Relaxed surfaces of Ti2AgN (P-3m1)

Miller indices refer to the conventional cell with roughly a = 3.0 Å, c = 14.0 Å. A slab's termination, or an adsorbate's site, needn't be the most stable one. Unless it was free, the lattice is the bulk crystal's, which may come from another functional.

A (0001) slab (2 Ag, 2 N and 4 Ti atoms), relaxed in RPBE:
8
Lattice="3.0366 0 0 -1.5183 2.6297 0 0 0 26.5021" pbc="T T F"
Ag 1.518 0.877 7.371
Ti 0 1.753 9.696
N 0 0 10.848
Ti 1.518 0.877 12.003
Ti 0 1.753 14.499
N 0 0 15.654
Ti 1.518 0.877 16.807
Ag 0 1.753 19.131

A (0001) slab with H added as an adsorbate (8 Ag, 1 H, 8 N and 16 Ti atoms), relaxed in RPBE with the first 16 atoms held:
33
Lattice="6.0731 0 0 -3.0366 5.2595 0 0 0 26.5021" pbc="T T F"
Ag 1.518 0.877 6.121
Ag 4.555 0.877 6.121
Ag 0 3.506 6.121
Ag 3.037 3.506 6.121
Ti 0 1.753 8.446
Ti 3.037 1.753 8.446
Ti -1.518 4.383 8.446
Ti 1.518 4.383 8.446
N 0 0 9.598
N 3.037 0 9.598
N -1.518 2.63 9.598
N 1.518 2.63 9.598
Ti 1.518 0.877 10.753
Ti 4.555 0.877 10.753
Ti 0 3.506 10.753
Ti 3.037 3.506 10.753
Ti 0.002 1.752 13.24
Ti 3.034 1.752 13.24
Ti -1.518 4.385 13.24
Ti 1.518 4.383 13.242
N 0.003 0.001 14.403
N 3.034 0.001 14.403
N -1.518 2.63 14.41
N 1.518 2.627 14.403
Ti 1.518 0.877 15.542
Ti 4.555 0.885 15.536
Ti -0.007 3.502 15.536
Ti 3.044 3.502 15.536
Ag 1.518 4.383 17.804
Ag 0.054 1.722 17.907
Ag 2.983 1.722 17.907
Ag -1.518 4.445 17.907
H 1.518 0.877 19.009

A (0001) slab with H added as an adsorbate (8 Ag, 1 H, 8 N and 16 Ti atoms), relaxed in RPBE with the first 16 atoms held:
33
Lattice="6.0731 0 0 -3.0366 5.2595 0 0 0 26.5021" pbc="T T F"
Ag 1.518 0.877 6.121
Ag 4.555 0.877 6.121
Ag 0 3.506 6.121
Ag 3.037 3.506 6.121
Ti 0 1.753 8.446
Ti 3.037 1.753 8.446
Ti -1.518 4.383 8.446
Ti 1.518 4.383 8.446
N 0 0 9.598
N 3.037 0 9.598
N -1.518 2.63 9.598
N 1.518 2.63 9.598
Ti 1.518 0.877 10.753
Ti 4.555 0.877 10.753
Ti 0 3.506 10.753
Ti 3.037 3.506 10.753
Ti 0 1.757 13.242
Ti 3.037 1.753 13.241
Ti -1.515 4.381 13.242
Ti 1.515 4.381 13.242
N 0 0 14.396
N 3.037 0 14.409
N -1.518 2.63 14.409
N 1.518 2.63 14.409
Ti 1.516 0.875 15.527
Ti 4.557 0.875 15.527
Ti 3.037 3.509 15.527
Ti 0 3.506 15.568
Ag 3.037 1.753 17.839
Ag 0 1.706 17.886
Ag -1.559 4.406 17.886
Ag 1.559 4.406 17.886
H 0 0 18.986

A (0001) slab with H added as an adsorbate (8 Ag, 1 H, 8 N and 16 Ti atoms), relaxed in RPBE with the first 16 atoms held:
33
Lattice="6.0731 0 0 -3.0366 5.2595 0 0 0 26.5021" pbc="T T F"
Ag 1.518 0.877 6.121
Ag 4.555 0.877 6.121
Ag 0 3.506 6.121
Ag 3.037 3.506 6.121
Ti 0 1.753 8.446
Ti 3.037 1.753 8.446
Ti -1.518 4.383 8.446
Ti 1.518 4.383 8.446
N 0 0 9.598
N 3.037 0 9.598
N -1.518 2.63 9.598
N 1.518 2.63 9.598
Ti 1.518 0.877 10.753
Ti 4.555 0.877 10.753
Ti 0 3.506 10.753
Ti 3.037 3.506 10.753
Ti -0.01 1.757 13.241
Ti 3.034 1.755 13.243
Ti -1.523 4.386 13.243
Ti 1.51 4.389 13.241
N 3.031 0.001 14.411
N 6.067 0.004 14.409
N 1.511 2.634 14.398
N 4.551 2.634 14.411
Ti 1.507 0.882 15.53
Ti 0 3.506 15.54
Ti 3.026 3.514 15.53
Ti 4.557 0.876 15.561
Ag 3.019 1.763 17.836
Ag -1.563 4.409 17.848
Ag 0.006 1.831 17.913
Ag 1.454 4.339 17.913
H 0.953 2.956 19.135

A (0001) slab with H added as an adsorbate (8 Ag, 1 H, 8 N and 16 Ti atoms), relaxed in RPBE with the first 16 atoms held:
33
Lattice="6.0731 0 0 -3.0366 5.2595 0 0 0 26.5021" pbc="T T F"
Ag 1.518 0.877 6.121
Ag 4.555 0.877 6.121
Ag 0 3.506 6.121
Ag 3.037 3.506 6.121
Ti 0 1.753 8.446
Ti 3.037 1.753 8.446
Ti -1.518 4.383 8.446
Ti 1.518 4.383 8.446
N 0 0 9.598
N 3.037 0 9.598
N -1.518 2.63 9.598
N 1.518 2.63 9.598
Ti 1.518 0.877 10.753
Ti 4.555 0.877 10.753
Ti 0 3.506 10.753
Ti 3.037 3.506 10.753
Ti 3.037 1.749 13.245
Ti 0 1.753 13.233
Ti -1.514 4.385 13.245
Ti 1.514 4.385 13.245
N 0 0 14.403
N 3.037 0 14.412
N -1.518 2.63 14.403
N 1.518 2.63 14.403
Ti 1.504 0.885 15.537
Ti 4.569 0.885 15.537
Ti 0 3.49 15.537
Ti 3.037 3.506 15.526
Ag 3.037 1.748 17.843
Ag -1.514 4.385 17.843
Ag 1.514 4.385 17.843
Ag 0 1.753 17.935
H 0 1.753 19.632
